Relaxed structures from a DFT study of W on Ga's site in GaAl7N8 (Cm)

They can include metastable forms and reference structures, such as a clean host or a free molecule. Learned potentials proposed many of the starting structures, and made any amorphous part.

A periodic cell (Al28Ga3N32W, charge -2, atomic moments summing to 2.4 μB), relaxed in DD-RSH-CAM:
64
Lattice="-5.0094 -6.2314 -5.3961 5.0094 -6.2314 5.3961 -5.0098 -6.2314 5.3975" pbc="T T T"
Al -5.004 -7.791 -2.688
Al -7.514 -9.365 -1.805
N -4.382 -9.34 -1.814
Al -2.5 -9.342 -1.801
N -4.427 -6.23 -1.775
Al -2.529 -6.23 -1.789
Al -2.5 -3.117 -1.801
N -6.866 -12.461 0.012
N -6.971 -9.364 -0.014
Al -0.014 -9.405 -0.013
Ga -5.026 -9.34 0.008
N -1.929 -9.337 0.011
N -1.976 -6.23 0.011
Ga -0.019 -6.23 -0.008
N -1.929 -3.122 0.011
Al -0.014 -3.055 -0.013
N -2.157 -12.461 0.138
Al -7.517 -10.913 0.918
N -4.421 -10.91 0.944
Al -2.528 -10.881 0.944
N -4.42 -7.769 0.93
Al -2.522 -7.788 0.926
N 0.597 -7.824 0.875
Al -2.522 -4.671 0.926
N 0.597 -4.636 0.875
N 0.64 -10.822 0.987
N 0.64 -1.638 0.987
N -6.906 -14.001 2.724
Al -5.013 -14.02 2.71
N -1.895 -14.035 2.729
N -6.906 -10.921 2.724
Al -5.013 -10.902 2.71
N -1.895 -10.887 2.729
Al 0.005 -10.899 2.708
N -1.817 -7.82 2.681
Al 0.074 -7.798 2.681
Al 0.074 -4.662 2.681
N -1.817 -4.639 2.681
Al -5.045 -7.76 2.763
N -4.11 -6.23 3.299
N -4.4 -15.559 3.585
N -4.388 -12.461 3.553
Al -2.489 -12.461 3.588
N -4.4 -9.363 3.585
N 0.628 -9.351 3.583
Al -2.504 -9.326 3.591
Al -2.314 -6.23 3.561
N 0.63 -6.23 3.578
Al 2.693 -6.23 3.654
N -1.915 -12.461 5.391
Al -0.003 -12.461 5.429
Ga -0.016 -9.351 5.404
N -1.962 -9.326 5.382
Al 0.089 -6.23 5.396
Al -2.531 -14.034 6.269
Al -2.532 -10.888 6.269
N 0.59 -10.922 6.326
Al -2.508 -7.778 6.315
N 0.588 -7.781 6.341
Al 2.482 -7.81 6.34
N -1.956 -14.071 8.032
N -1.957 -10.851 8.032
Al -0.036 -10.931 8.159
W -0.067 -12.461 10.465

A periodic cell (Al28Ga3N32W, atomic moments summing to 0.9 μB), relaxed in DD-RSH-CAM:
64
Lattice="-5.0094 -6.2314 -5.3961 5.0094 -6.2314 5.3961 -5.0098 -6.2314 5.3975" pbc="T T T"
Al -5.03 -7.815 -2.689
N -4.378 -9.357 -1.842
Al -2.488 -9.35 -1.812
N -4.423 -6.233 -1.821
Al -2.515 -6.231 -1.821
Al -2.49 -3.112 -1.808
W -9.677 -12.388 -0.018
Ga -4.998 -9.358 -0.022
N -6.949 -9.336 -0.017
N -1.912 -9.341 -0.009
Al -0.021 -9.301 -0.012
Al -5.002 -6.233 -0.01
N -1.966 -6.23 -0.016
N -1.913 -3.117 -0.01
Al -0.019 -3.148 -0.006
Al -7.48 -10.856 0.925
N -4.396 -10.945 0.911
Al -2.477 -10.924 0.88
N -4.396 -7.771 0.886
Al -2.507 -7.791 0.891
N 0.616 -7.799 0.903
Al -2.508 -4.667 0.889
N 0.616 -4.661 0.902
N 0.648 -10.737 1.005
N 0.627 -1.703 0.965
Al -5.032 -7.816 2.645
N -6.894 -14.017 2.7
Al -4.995 -14.018 2.691
N -1.911 -14.03 2.7
N -6.888 -10.905 2.706
Al -4.99 -10.913 2.695
N -1.913 -10.895 2.698
Al -0.025 -10.877 2.745
N -1.877 -7.802 2.678
Al 0.02 -7.791 2.686
N -1.881 -4.661 2.679
Al 0.019 -4.671 2.683
N -4.351 -6.255 3.394
Al -2.468 -6.229 3.526
N -4.421 -15.593 3.589
Al -2.516 -15.589 3.584
N -4.382 -12.467 3.552
Al -2.49 -12.464 3.584
N -4.421 -9.343 3.586
Al -2.517 -9.337 3.583
N 0.629 -9.332 3.566
N 0.594 -6.231 3.591
Al 2.525 -6.225 3.607
Ga -5.022 -12.46 5.381
N -1.897 -12.462 5.383
N -1.944 -9.351 5.379
Ga 0.005 -9.333 5.388
N -1.994 -6.231 5.386
Al -0.007 -6.234 5.388
N 3.131 -6.228 5.383
Al -2.505 -14.01 6.283
Al -2.505 -10.911 6.28
N 0.612 -10.928 6.289
Al -2.508 -7.827 6.318
N 0.62 -7.75 6.311
Al 2.542 -7.766 6.282
N -1.913 -14.02 8.079
N -1.909 -10.906 8.075
Al -0.021 -10.901 8.052
